Relaxed crystal structures

TiBr3 (P-1), relaxed in PBE:
{"group": "P-1", "cell": {"a": 6.531, "b": 6.489, "c": 8.083, "alpha": 66.2, "beta": 66.47, "gamma": 59.79}, "sites": [["Ti", "2i", 0.1577, 0.1844, 0], ["Br", "2i", 0.0779, 0.7847, 0.206], ["Br", "2i", 0.2192, 0.574, 0.7812], ["Br", "2i", 0.4325, 0.0761, 0.2058]]}

TiF3 (Pm-3m), relaxed in PBE:
{"group": "Pm-3m", "cell": {"a": 3.946}, "sites": [["Ti", "1a", 0, 0, 0], ["F", "3d", 0.5, 0, 0]]}

CrTiO3F (Cc), relaxed in PBE:
{"group": "Cc", "cell": {"a": 5.986, "b": 9.273, "c": 5.491, "beta": 122.17}, "sites": [["Cr", "4a", 0, 0.8624, 0], ["Ti", "4a", 0.5575, 0.8714, 0.0639], ["F", "4a", 0.1578, 0.0251, 0.3085], ["O", "4a", 0.8565, 0.7201, 0.7002], ["O", "4a", 0.6647, 0.0295, 0.326], ["O", "4a", 0.3687, 0.7254, 0.719]]}

CrTiVO6 (P42nm), relaxed in PBE:
{"group": "P4_2nm", "cell": {"a": 4.577, "c": 8.738}, "sites": [["Cr", "2a", 0, 0, 0], ["V", "2a", 0, 0, 0.3394], ["Ti", "2a", 0, 0, 0.6754], ["O", "4c", 0.3016, 0.3016, 0.9845], ["O", "4c", 0.299, 0.299, 0.3279], ["O", "4c", 0.3076, 0.3076, 0.6653]]}

Ca2MnTiO6 (P21/c), relaxed in PBE:
{"group": "P2_1/n", "cell": {"a": 5.341, "b": 5.402, "c": 7.578, "beta": 89.9}, "sites": [["Ca", "4e", 0.9926, 0.0386, 0.2494], ["Mn", "2c", 0, 0.5, 0], ["Ti", "2b", 0.5, 0, 0], ["O", "4e", 0.0693, 0.4855, 0.2463], ["O", "4e", 0.7157, 0.291, 0.0364], ["O", "4e", 0.7924, 0.7843, 0.036]]}
